Relaxed point defects in Ca5Ge3O11 (P-1)

Each is one defect in a periodic cell, named by the atoms that it adds and removes. Nearby atoms may have rearranged, and its site needn't be the most stable one. Unless it was free, the lattice is the bulk crystal's, which may come from another functional.

Pd in place of one Ge atom (Ca30Ge17O66Pd, charge +2), loosely relaxed in r2SCAN:
114
Lattice="8.4676 6.8162 -0.0013 -5.9065 0.6743 10.9418 6.5049 -6.1429 10.9605" pbc="T T T"
Ge 1.894 1.489 0.326
O 3.392 2.51 0.341
O 5.234 4.383 0.457
O 7.458 5.805 1.4
Pd 4.42 3.272 2.021
Ca 0.277 0.433 2.678
Ca 7.654 3.914 2.782
O 3.798 1.849 3.194
O 5.41 4.052 3.487
O 7.451 5.977 4.096
O 2.148 -0.144 4.278
O 7.714 2.205 4.348
O 0.742 2.265 4.356
O 3.634 2.253 4.598
Ca 3.564 4.76 4.974
Ge 2.056 1.385 5.126
Ca 2.16 -2.056 5.417
Ca 5.811 2.566 5.497
Ge 7.358 5.923 5.833
Ge 5.842 -0.832 5.872
O 5.884 4.939 6.2
O 4.433 -1.876 6.329
O 0.298 -1.633 6.619
O -1.22 0.667 6.65
O 5.718 0.689 6.756
O 9.091 1.425 6.832
O 2.07 1.434 6.856
O 4.132 3.298 7.168
O 11.094 3.395 7.348
Ge 5.301 4.423 7.89
Ge 3.864 -2.358 8.052
Ca 7.7 0.26 8.246
Ca -2.876 1.077 8.203
Ca 2.016 3.559 8.165
Ca 0.736 0.176 8.256
Ca 8.879 3.556 8.265
Ca 4.177 1.21 8.434
Ca 11.144 1.224 8.425
O -0.259 3.451 8.479
O 5.151 -3.381 8.638
O 6.604 3.468 8.563
O 4.584 5.827 8.65
O 3.221 -0.899 8.756
O 8.982 1.646 9.634
O 7.517 -1.603 9.746
O -1.194 0.615 9.715
O 1.821 1.698 9.657
O 5.914 0.639 9.82
O 1.96 5.166 9.837
O 0.512 -1.548 9.853
O 12.887 0.647 9.869
O 4.087 3.062 10.424
O 2.692 -3.655 10.47
Ca -0.286 2.565 10.549
Ge -0.79 -0.766 10.778
Ge 6.281 -0.819 10.759
Ca 6.477 2.719 10.837
Ca 4.973 -4.059 10.907
Ca 2.616 -1.346 11.006
Ca 9.435 -1.104 11.022
Ca 4.113 5.41 10.998
Ge 2.733 2.174 11.13
Ge 9.809 2.226 11.119
O 4.921 -1.716 11.444
O 6.371 5.038 11.389
O -3.795 0.638 12.139
O 3.176 0.726 12.052
O 10.214 0.801 12.093
O 8.55 2.993 12.101
O 7.06 -3.887 12.154
O 7.186 -0.353 12.236
O 1.425 2.872 12.177
O -0.097 -0.099 12.303
O 5.913 2.211 13.128
O 4.323 -4.489 13.152
O 3.941 4.6 13.213
O 2.414 -1.972 13.335
Ca 4.951 0.116 13.434
O 9.475 -1.699 13.483
Ca -2.128 0.064 13.597
Ca 11.902 0.234 13.562
Ca 8.337 1.151 13.603
Ca 0.141 -2.175 13.657
Ca 7.154 -2.208 13.691
Ca 1.498 0.981 13.664
Ge 3.687 -3.047 13.887
Ge 5.242 3.64 13.858
O -2.033 -2.074 14.581
O 4.963 -2.03 14.586
O 7.092 -0.15 15.065
O -0.047 -0.034 15.067
O 3.408 0.645 15.134
O 10.333 0.703 15.186
O 8.741 2.97 15.278
O 3.133 -3.565 15.604
O 4.681 3.163 15.58
Ge 1.694 -4.586 16.037
Ge 3.245 2.16 16.035
Ca 3.267 -1.249 16.302
Ca 5.39 -3.495 16.563
Ca 6.921 3.282 16.568
Ge 6.977 -0.171 16.809
O 5.493 -1.133 17.232
O 1.397 -0.889 17.498
O 8.414 -0.923 17.523
O 6.832 1.347 17.703
O 1.592 -4.635 17.783
O 3.704 -2.725 18.305
Ge 4.953 -1.634 18.937
Ca 1.477 -2.57 19.108
Ca 8.814 0.862 19.23
O 4.341 -0.227 19.746
O 1.929 -4.329 20.579
Ge 7.278 -0.124 21.786

Pd in place of one Ge atom (Ca30Ge17O66Pd, charge -4), loosely relaxed in r2SCAN:
114
Lattice="8.4676 6.8162 -0.0013 -5.9065 0.6743 10.9418 6.5049 -6.1429 10.9605" pbc="T T T"
Ge 1.991 1.633 0.598
O 7.434 5.796 1.336
Pd 3.727 2.87 2.171
Ca 0.215 0.403 2.723
Ca 7.424 3.891 2.717
O 5.236 4.03 3.414
O 7.371 5.969 4.139
O 2.179 -0.082 4.278
O 7.605 2.226 4.309
O 0.608 2.224 4.388
Ca 3.358 4.707 4.664
O 3.452 2.455 4.76
Ge 2.067 1.485 5.109
Ca 5.569 2.615 5.303
Ca 2.222 -1.936 5.458
Ge 5.928 -0.883 5.895
Ge 7.319 5.898 5.879
O 5.936 4.817 6.278
O 4.493 -1.909 6.359
O 0.327 -1.606 6.6
O 5.705 0.692 6.647
O -1.305 0.593 6.783
O 8.977 1.542 6.836
O 1.963 1.355 6.863
O 4.172 3.267 7.438
O 11.172 3.342 7.363
Ge 5.367 4.428 7.996
Ge 3.943 -2.42 8.087
Ca 1.987 3.554 8.133
O -0.246 3.233 8.234
Ca 8.895 3.549 8.205
Ca 7.773 0.231 8.299
Ca 0.656 0.281 8.316
Ca 4.117 1.126 8.312
Ca 11.172 1.154 8.429
Ca -2.786 1.252 8.514
O 5.276 -3.375 8.665
O 6.699 3.578 8.746
O 4.751 5.905 8.719
O 3.252 -0.979 8.769
O 2.097 1.645 9.592
O 8.994 1.686 9.599
O 0.53 -1.589 9.741
O 5.861 0.659 9.736
O 2.134 5.243 9.729
O 13.011 0.711 9.759
O 7.518 -1.511 9.897
O -1.077 0.631 9.929
O 2.709 -3.689 10.474
O 4.236 3.15 10.612
Ge -0.677 -0.856 10.824
Ge 6.176 -0.753 10.776
Ca 5.034 -4.108 10.924
Ca -0.469 2.741 10.853
Ca 6.473 2.684 10.913
O 11.874 -1.751 11.024
Ca 9.613 -1.349 11.019
Ca 2.546 -1.35 11.079
Ge 2.869 2.171 11.12
Ge 9.823 2.187 11.103
Ca 4.134 5.499 11.051
O 4.847 -1.77 11.327
O 6.427 5.068 11.504
O 10.259 0.717 11.98
O 1.593 2.975 12.04
O 3.188 0.724 12.11
O 8.542 2.852 12.139
O 0.324 -0.516 12.249
O -3.885 0.625 12.24
O 6.917 -3.916 12.251
O 6.837 -0.153 12.31
O -0.913 1.96 12.994
O 4.34 -4.599 13.197
O 5.782 2.331 13.194
O 2.382 -2.25 13.258
O 3.827 4.758 13.32
O 9.153 -1.505 13.409
Ca 11.852 0.062 13.509
Ca 1.189 1.157 13.543
Ca -2.102 0.183 13.556
Ca 4.898 0.224 13.565
Ca 8.45 0.891 13.572
Ca 0.15 -2.273 13.707
Ca 7.054 -2.198 13.696
Ge 3.711 -3.15 13.929
Ge 5.126 3.769 13.903
O -2.071 -2.036 14.633
O 4.883 -1.974 14.555
O 0.113 -0.24 15.093
O 7.04 -0.064 15.122
O 3.372 0.685 15.235
O 10.36 0.731 15.166
O 8.765 2.955 15.38
O 3.182 -3.6 15.644
O 4.565 3.264 15.624
Ge 3.126 2.228 16.037
Ge 1.744 -4.599 16.095
Ca 3.351 -1.249 16.398
Ca 6.867 3.249 16.524
Ca 5.477 -3.481 16.828
Ge 6.934 -0.195 16.874
O 5.506 -1.148 17.289
O 8.447 -0.891 17.51
O 1.446 -0.883 17.644
O 6.85 1.374 17.713
O 1.672 -4.642 17.839
O 3.673 -2.742 18.13
Ca 8.926 0.888 19.217
Ca 1.668 -2.563 19.349
Ge 4.782 -1.873 19.258
O 4.248 -0.195 19.569
O 4.039 -2.695 20.702
O 1.866 -4.356 20.834
Ge 7.367 -0.101 21.642

Pd in place of one Ge atom (Ca30Ge17O66Pd, charge -3, atomic moments summing to 0.8 μB), relaxed in r2SCAN:
114
Lattice="8.4676 6.8162 -0.0013 -5.9065 0.6743 10.9418 6.5049 -6.1429 10.9605" pbc="T T T"
Ge 1.802 1.483 0.194
O 5.371 4.404 0.265
O 7.517 5.828 1.283
Pd 3.868 3.024 2.477
Ca 0.276 0.408 2.647
Ca 7.465 3.892 2.679
O 5.385 4.187 3.561
O 0.526 2.202 4.149
O 7.471 6.002 4.129
O 2.22 -0.01 4.314
O 7.714 2.228 4.288
Ca 3.551 4.781 4.866
Ca 5.563 2.413 5.024
O 3.359 2.531 5.022
Ge 1.931 1.58 5.061
Ca 2.16 -1.943 5.375
Ge 5.952 -0.898 5.897
Ge 7.279 5.847 5.855
O 5.915 4.726 6.239
O 4.489 -1.9 6.31
O 0.308 -1.588 6.611
O 5.76 0.677 6.662
O 1.264 1.687 6.704
O -1.465 0.526 6.761
O 9.082 1.466 6.832
O 11.116 3.401 7.319
O 4.07 3.284 7.509
Ge 3.892 -2.358 8.023
Ge 5.357 4.372 7.967
Ca 1.906 3.539 8.134
Ca 8.857 3.541 8.182
Ca 0.69 0.227 8.323
Ca 7.791 0.218 8.299
Ca 4.287 1.217 8.42
Ca -2.815 1.168 8.478
Ca 11.138 1.237 8.455
O 5.186 -3.359 8.619
O 3.231 -0.889 8.686
O -0.327 3.386 8.672
O 6.665 3.457 8.687
O 4.786 5.863 8.706
O 10.177 -0.885 8.784
O 2.143 1.609 9.515
O 8.974 1.696 9.6
O 2.102 5.229 9.713
O 0.531 -1.627 9.778
O 7.549 -1.588 9.848
O 5.95 0.619 9.764
O 12.931 0.667 9.751
O -1.056 0.628 9.9
O 2.699 -3.708 10.441
O 4.255 3.079 10.578
Ge -0.712 -0.868 10.807
Ge 6.235 -0.821 10.762
Ca 4.991 -4.129 10.871
Ca 6.522 2.668 10.899
Ca 2.581 -1.375 11.036
Ca 4.131 5.43 11
Ge 2.868 2.122 11.072
Ge 9.813 2.182 11.104
Ca -0.534 2.726 11.059
Ca 9.59 -1.382 11.172
O 4.867 -1.797 11.282
O 6.399 5.004 11.413
O 10.261 0.721 11.981
O 1.616 2.927 12.018
O 7.04 -3.854 12.089
O -3.725 0.706 12.086
O 3.194 0.673 12.062
O 8.556 2.854 12.157
O 0.173 -0.44 12.289
O 6.919 -0.226 12.29
O 5.781 2.342 13.136
O 4.396 -4.563 13.164
O 2.408 -2.239 13.241
O 3.864 4.811 13.308
O -0.756 2.08 13.43
Ca 11.887 0.085 13.486
Ca 4.941 0.234 13.528
O 9.185 -1.392 13.607
Ca -1.995 0.27 13.596
Ca 8.489 0.876 13.616
Ca 1.313 1.104 13.577
Ca 0.168 -2.265 13.698
Ca 7.112 -2.178 13.668
Ge 3.758 -3.122 13.909
Ge 5.164 3.791 13.851
O 4.914 -1.937 14.533
O -2.049 -2.002 14.588
O 0.184 -0.264 15.105
O 6.889 0.051 15.113
O 3.413 0.651 15.222
O 10.409 0.781 15.162
O 8.778 2.987 15.382
O 3.227 -3.559 15.649
O 4.626 3.248 15.579
Ge 3.208 2.204 16.029
Ge 1.771 -4.554 16.077
Ca 3.355 -1.288 16.348
Ca 6.861 3.266 16.502
Ca 5.568 -3.645 16.811
Ge 6.919 -0.14 16.843
O 5.539 -1.211 17.342
O 8.399 -0.865 17.481
O 1.478 -0.919 17.625
O 6.771 1.384 17.727
O 1.665 -4.615 17.817
O 3.716 -2.75 18.325
Ge 4.925 -1.688 19.073
Ca 1.544 -2.597 19.231
Ca 8.854 0.871 19.179
O 1.576 -4.532 20.594
O 3.719 -3.042 21.385
Ge 7.347 -0.124 21.646

Pd in place of one Ge atom (Ca30Ge17O66Pd, charge -1, atomic moments summing to 0.9 μB), relaxed in r2SCAN:
114
Lattice="8.4676 6.8162 -0.0013 -5.9065 0.6743 10.9418 6.5049 -6.1429 10.9605" pbc="T T T"
Ge 1.809 1.479 0.357
O 5.321 4.378 0.38
O 3.212 2.572 0.453
O 7.464 5.83 1.346
Pd 4.042 3.11 2.447
Ca 0.278 0.361 2.708
Ca 7.489 3.885 2.712
O 5.335 4.109 3.602
O 7.414 5.962 4.102
O 2.238 -0.048 4.232
O 0.614 2.21 4.321
O 7.665 2.248 4.354
O 3.457 2.511 4.524
Ge 2.089 1.522 5.045
Ca 3.541 4.803 4.977
Ca 5.616 2.522 5.313
Ca 2.207 -1.941 5.38
Ge 7.337 5.89 5.838
Ge 5.898 -0.89 5.875
O 5.91 4.872 6.24
O 4.486 -1.936 6.327
O 0.331 -1.6 6.585
O -1.282 0.628 6.683
O 5.697 0.662 6.682
O 9.081 1.421 6.826
O 1.983 1.462 6.795
O 4.118 3.286 7.25
O 11.115 3.369 7.323
Ge 5.334 4.373 7.929
Ge 3.885 -2.4 8.05
Ca 1.987 3.551 8.192
Ca 8.878 3.553 8.19
Ca 0.702 0.253 8.259
Ca 7.698 0.264 8.272
Ca -2.839 1.076 8.314
Ca 4.152 1.18 8.366
Ca 11.123 1.218 8.451
O 6.644 3.426 8.593
O 5.171 -3.406 8.664
O 3.234 -0.937 8.725
O -0.269 3.414 8.655
O 4.682 5.822 8.674
O 2.018 1.617 9.584
O 8.954 1.675 9.608
O 0.493 -1.566 9.735
O 7.537 -1.599 9.816
O 5.884 0.601 9.769
O -1.149 0.664 9.84
O 12.909 0.669 9.819
O 2.049 5.244 9.766
O 2.659 -3.659 10.443
O 4.207 3.077 10.404
Ge -0.756 -0.821 10.762
Ge 6.232 -0.831 10.762
Ca 6.488 2.677 10.849
Ca 4.92 -4.099 10.944
Ca -0.392 2.669 10.946
Ca 2.554 -1.324 11.011
Ca 4.113 5.412 11.015
Ca 9.528 -1.219 11.115
Ge 2.872 2.138 11.073
Ge 9.784 2.219 11.102
O 6.377 5.01 11.348
O 4.868 -1.77 11.368
O 10.247 0.78 12.015
O 1.658 2.964 12.046
O 3.204 0.697 12.053
O 8.524 2.898 12.139
O 6.956 -3.932 12.191
O -3.791 0.637 12.155
O 0.11 -0.373 12.257
O 7.013 -0.288 12.273
O 5.77 2.306 13.102
O 4.285 -4.546 13.208
O 2.392 -2.093 13.268
O -0.74 2.154 13.265
O 3.849 4.736 13.272
Ca 11.851 0.107 13.513
Ca 4.936 0.182 13.478
O 9.315 -1.424 13.611
Ca -1.971 0.256 13.564
Ca 8.458 0.95 13.623
Ca 1.333 1.124 13.588
Ca 0.137 -2.235 13.677
Ca 7.153 -2.193 13.713
Ge 5.161 3.751 13.845
Ge 3.68 -3.075 13.902
O -2.061 -2.02 14.563
O 4.927 -2.008 14.586
O 0.1 -0.207 15.079
O 6.947 -0.039 15.106
O 3.384 0.684 15.155
O 10.395 0.763 15.203
O 8.716 2.941 15.328
O 3.111 -3.495 15.65
O 4.618 3.241 15.576
Ge 3.195 2.211 16.025
Ge 1.702 -4.554 16.075
Ca 3.295 -1.199 16.333
Ca 6.833 3.247 16.506
Ca 5.348 -3.544 16.57
Ge 6.93 -0.162 16.843
O 5.51 -1.206 17.3
O 8.382 -0.895 17.537
O 1.445 -0.889 17.585
O 6.777 1.357 17.731
O 1.616 -4.622 17.82
O 3.72 -2.767 18.381
Ge 4.971 -1.685 19.026
Ca 1.497 -2.571 19.171
Ca 8.813 0.896 19.236
O 4.321 -0.243 19.751
O 1.872 -4.362 20.601
Ge 7.296 -0.131 21.72

Pd in place of one Ge atom (Ca30Ge17O66Pd, charge +1, atomic moments summing to 0.9 μB), loosely relaxed in r2SCAN:
114
Lattice="8.4676 6.8162 -0.0013 -5.9065 0.6743 10.9418 6.5049 -6.1429 10.9605" pbc="T T T"
Ge 1.822 1.484 0.361
O 3.243 2.564 0.517
O 5.231 4.258 0.624
O 7.405 5.81 1.414
Pd 4.194 3.251 2.376
Ca 0.294 0.363 2.703
Ca 7.583 3.883 2.746
O 5.383 4.159 3.606
O 7.425 5.968 4.102
O 2.29 -0.031 4.182
O 0.664 2.243 4.285
O 3.523 2.557 4.256
O 7.675 2.235 4.367
Ge 2.15 1.551 4.947
Ca 3.576 4.837 5.09
Ca 2.238 -1.926 5.382
Ca 5.658 2.512 5.352
Ge 7.362 5.904 5.84
Ge 5.884 -0.884 5.86
O 5.913 4.905 6.225
O 4.492 -1.942 6.329
O 0.349 -1.599 6.581
O -1.243 0.646 6.67
O 5.694 0.664 6.685
O 2.104 1.498 6.698
O 9.1 1.399 6.827
O 4.125 3.299 7.162
O 11.109 3.369 7.321
Ge 5.325 4.373 7.905
Ge 3.886 -2.414 8.052
Ca 0.729 0.256 8.203
Ca 2.009 3.562 8.206
Ca 8.892 3.553 8.2
Ca 7.667 0.273 8.255
Ca -2.873 1.051 8.254
Ca 4.16 1.184 8.361
Ca 11.094 1.193 8.44
O 6.633 3.424 8.566
O 5.154 -3.454 8.659
O 3.258 -0.936 8.723
O -0.25 3.427 8.662
O 4.611 5.792 8.654
O 1.962 1.624 9.587
O 8.955 1.643 9.624
O 0.511 -1.545 9.725
O 7.51 -1.599 9.779
O -1.176 0.642 9.774
O 5.876 0.616 9.788
O 12.789 0.579 9.919
O 1.965 5.188 9.857
O 4.165 3.074 10.359
O 2.656 -3.665 10.455
Ge -0.756 -0.813 10.729
Ge 6.235 -0.828 10.755
Ca -0.358 2.575 10.823
Ca 6.485 2.689 10.835
Ca 4.913 -4.093 10.944
Ge 0.726 5.949 10.863
Ca 2.571 -1.329 10.991
Ca 4.131 5.405 10.993
Ca 9.449 -1.181 11.065
Ge 2.845 2.139 11.065
Ge 9.787 2.205 11.112
O 6.391 5.016 11.343
O 4.884 -1.757 11.406
O 3.224 0.705 12.032
O -3.787 0.63 12.146
O 10.21 0.769 12.068
O 1.612 2.922 12.08
O 8.533 2.941 12.118
O 6.961 -3.945 12.192
O 0.063 -0.268 12.231
O 7.087 -0.306 12.248
O 5.839 2.283 13.121
O 4.262 -4.49 13.191
O 3.882 4.682 13.218
O 2.387 -1.995 13.294
O -0.681 2.301 13.251
Ca -1.971 0.199 13.527
Ca 4.945 0.17 13.46
O 9.4 -1.485 13.568
Ca 11.871 0.235 13.578
Ca 1.447 1.048 13.617
Ca 8.372 1.086 13.631
Ca 0.132 -2.202 13.656
Ca 7.107 -2.189 13.682
Ge 5.195 3.729 13.841
Ge 3.655 -3.026 13.898
O -2.059 -1.998 14.547
O 4.926 -1.998 14.595
O 0.039 -0.129 15.058
O 7.005 -0.095 15.105
O 3.4 0.688 15.138
O 10.341 0.755 15.216
O 8.698 2.963 15.304
O 3.085 -3.495 15.634
O 4.631 3.248 15.569
Ge 3.221 2.206 16.029
Ge 1.669 -4.544 16.073
Ca 3.307 -1.192 16.342
Ca 5.349 -3.542 16.525
Ca 6.838 3.244 16.534
Ge 6.943 -0.173 16.848
O 5.524 -1.216 17.299
O 1.436 -0.883 17.552
O 8.389 -0.894 17.572
O 6.779 1.342 17.742
O 1.573 -4.631 17.818
O 3.726 -2.784 18.362
Ge 4.974 -1.706 19.014
Ca 1.486 -2.574 19.147
Ca 8.76 0.891 19.273
O 4.351 -0.282 19.791
O 1.891 -4.351 20.606

Pd in place of one Ge atom (Ca30Ge17O66Pd, charge +4), loosely relaxed in r2SCAN:
114
Lattice="8.4676 6.8162 -0.0013 -5.9065 0.6743 10.9418 6.5049 -6.1429 10.9605" pbc="T T T"
Ge 1.899 1.491 0.319
O 3.398 2.514 0.343
O 5.234 4.381 0.488
O 7.46 5.814 1.403
Pd 4.396 3.302 2.008
Ca 0.282 0.438 2.694
Ca 7.662 3.913 2.787
O 3.789 1.891 3.183
O 5.389 4.074 3.462
O 7.445 5.969 4.095
O 2.159 -0.134 4.279
O 7.703 2.207 4.345
O 0.742 2.265 4.356
O 3.624 2.292 4.558
Ge 2.05 1.389 5.13
Ca 3.606 4.791 5.059
Ca 2.176 -2.049 5.427
Ca 5.823 2.556 5.521
Ge 7.365 5.919 5.835
Ge 5.837 -0.838 5.871
O 5.889 4.937 6.207
O 4.436 -1.889 6.33
O 0.306 -1.64 6.616
O -1.203 0.663 6.651
O 5.71 0.683 6.759
O 9.077 1.441 6.833
O 2.099 1.44 6.856
O 4.137 3.303 7.169
O 11.103 3.381 7.362
Ge 5.304 4.427 7.9
Ge 3.872 -2.363 8.054
Ca 0.747 0.168 8.232
Ca 7.685 0.253 8.216
Ca -2.876 1.077 8.186
Ca 8.88 3.537 8.237
Ca 2.007 3.56 8.157
Ca 4.155 1.197 8.41
Ca 11.135 1.192 8.377
O -0.256 3.428 8.483
O 6.6 3.468 8.584
O 5.161 -3.363 8.67
O 4.579 5.827 8.656
O 3.217 -0.907 8.759
O 9.001 1.623 9.639
O 7.513 -1.597 9.737
O -1.178 0.593 9.703
O 1.837 1.686 9.658
O 5.899 0.635 9.82
O 1.943 5.166 9.842
O 0.522 -1.576 9.855
O 12.859 0.642 9.874
O 4.067 3.078 10.415
O 2.696 -3.649 10.49
Ca -0.29 2.547 10.54
Ge -0.781 -0.78 10.768
Ge 6.282 -0.823 10.754
Ca 6.464 2.691 10.844
Ca 4.997 -4.072 10.907
Ca 2.618 -1.322 11.012
Ca 9.42 -1.087 10.981
Ca 4.099 5.438 10.994
Ge 2.723 2.179 11.14
Ge 9.814 2.219 11.115
O 6.369 5.012 11.35
O 4.931 -1.724 11.455
O -3.774 0.648 12.148
O 3.189 0.742 12.064
O 10.203 0.808 12.124
O 8.557 2.996 12.094
O 7.073 -3.884 12.16
O 7.186 -0.349 12.231
O 1.405 2.865 12.175
O -0.107 -0.13 12.302
O 4.326 -4.472 13.138
O 5.934 2.21 13.137
O 3.933 4.556 13.164
O 2.411 -1.965 13.317
O 9.461 -1.684 13.421
Ca 4.954 0.133 13.472
Ca -2.112 0.078 13.627
Ca 11.926 0.268 13.6
Ca 8.32 1.153 13.638
Ca 0.152 -2.172 13.688
Ca 7.134 -2.205 13.706
Ca 1.503 0.974 13.687
Ge 3.681 -3.037 13.883
Ge 5.238 3.636 13.856
O -2.043 -2.062 14.561
O 4.956 -2.021 14.581
O 7.085 -0.16 15.066
O -0.063 -0.022 15.066
O 3.404 0.653 15.145
O 10.327 0.702 15.192
O 8.734 2.962 15.274
O 3.127 -3.562 15.591
O 4.672 3.177 15.577
Ge 1.692 -4.581 16.037
Ge 3.239 2.171 16.035
Ca 3.275 -1.247 16.313
Ca 5.379 -3.503 16.557
Ca 6.913 3.274 16.559
Ge 6.977 -0.179 16.812
O 5.502 -1.146 17.235
O 1.397 -0.884 17.493
O 8.419 -0.916 17.531
O 6.837 1.343 17.697
O 1.595 -4.636 17.781
O 3.705 -2.736 18.301
Ge 4.961 -1.656 18.934
Ca 1.479 -2.576 19.093
Ca 8.815 0.869 19.214
O 4.359 -0.247 19.75
O 1.929 -4.334 20.581
Ge 7.275 -0.114 21.798

Pd in place of one Ge atom (Ca30Ge17O66Pd, charge +3, atomic moments summing to 0.9 μB), loosely relaxed in r2SCAN:
114
Lattice="8.4676 6.8162 -0.0013 -5.9065 0.6743 10.9418 6.5049 -6.1429 10.9605" pbc="T T T"
Ge 1.895 1.491 0.316
O 3.391 2.525 0.337
O 5.226 4.397 0.489
O 7.459 5.813 1.406
Pd 4.397 3.309 2.008
Ca 0.289 0.437 2.675
Ca 7.665 3.917 2.78
O 3.832 1.87 3.177
O 5.4 4.083 3.464
O 7.455 5.979 4.095
O 2.162 -0.137 4.264
O 7.71 2.212 4.345
O 0.753 2.27 4.348
O 3.644 2.272 4.554
Ca 3.586 4.782 5.027
Ge 2.06 1.385 5.118
Ca 2.165 -2.055 5.411
Ca 5.826 2.568 5.517
Ge 7.365 5.924 5.834
Ge 5.834 -0.833 5.862
O 5.886 4.945 6.199
O 4.427 -1.877 6.322
O 0.303 -1.637 6.615
O -1.206 0.668 6.649
O 5.71 0.688 6.749
O 2.093 1.433 6.845
O 9.081 1.427 6.828
O 4.132 3.306 7.155
O 11.091 3.392 7.348
Ge 5.302 4.423 7.891
Ge 3.863 -2.358 8.045
Ca 0.75 0.165 8.243
Ca 7.678 0.259 8.224
Ca -2.876 1.073 8.189
Ca 8.874 3.541 8.244
Ca 2.015 3.561 8.169
Ca 4.166 1.207 8.422
Ca 11.142 1.211 8.393
O -0.257 3.436 8.485
O 5.149 -3.377 8.639
O 6.601 3.459 8.557
O 4.581 5.824 8.653
O 3.217 -0.902 8.755
O 8.993 1.621 9.634
O 7.501 -1.601 9.73
O -1.187 0.59 9.702
O 1.823 1.688 9.652
O 5.903 0.639 9.817
O 1.948 5.17 9.844
O 0.518 -1.574 9.857
O 12.865 0.655 9.878
O 4.079 3.068 10.412
O 2.695 -3.652 10.479
Ca -0.286 2.534 10.541
Ge -0.783 -0.779 10.774
Ge 6.274 -0.816 10.754
Ca 6.456 2.704 10.827
Ca 4.99 -4.05 10.902
Ca 2.624 -1.329 11.007
Ca 9.402 -1.086 10.975
Ca 4.112 5.413 10.994
Ge 2.728 2.18 11.123
Ge 9.817 2.218 11.102
O 6.383 5.018 11.389
O 4.925 -1.708 11.463
O -3.78 0.643 12.131
O 3.173 0.739 12.054
O 10.201 0.807 12.122
O 8.562 2.987 12.095
O 7.068 -3.883 12.151
O 7.21 -0.352 12.218
O 1.414 2.877 12.168
O -0.096 -0.107 12.294
O 4.334 -4.472 13.143
O 5.923 2.204 13.125
O 3.948 4.588 13.198
O 2.412 -1.969 13.322
Ca 4.935 0.122 13.436
O 9.461 -1.696 13.466
Ca -2.126 0.043 13.589
Ca 11.933 0.266 13.592
Ca 8.312 1.152 13.625
Ca 0.151 -2.168 13.672
Ca 7.113 -2.204 13.686
Ca 1.493 0.986 13.666
Ge 3.683 -3.039 13.884
Ge 5.244 3.631 13.856
O -2.03 -2.082 14.572
O 4.952 -2.02 14.59
O 7.095 -0.168 15.065
O -0.06 -0.028 15.057
O 3.398 0.648 15.131
O 10.328 0.703 15.184
O 8.736 2.966 15.269
O 3.131 -3.567 15.595
O 4.68 3.162 15.577
Ge 1.691 -4.583 16.033
Ge 3.241 2.162 16.031
Ca 3.271 -1.246 16.307
Ca 5.391 -3.498 16.557
Ca 6.92 3.282 16.566
Ge 6.978 -0.178 16.811
O 5.499 -1.141 17.235
O 1.39 -0.888 17.486
O 8.417 -0.918 17.534
O 6.835 1.345 17.695
O 1.591 -4.638 17.777
O 3.704 -2.731 18.301
Ge 4.958 -1.649 18.936
Ca 1.473 -2.573 19.092
Ca 8.81 0.867 19.225
O 4.354 -0.239 19.748
O 1.932 -4.327 20.571
Ge 7.282 -0.106 21.793
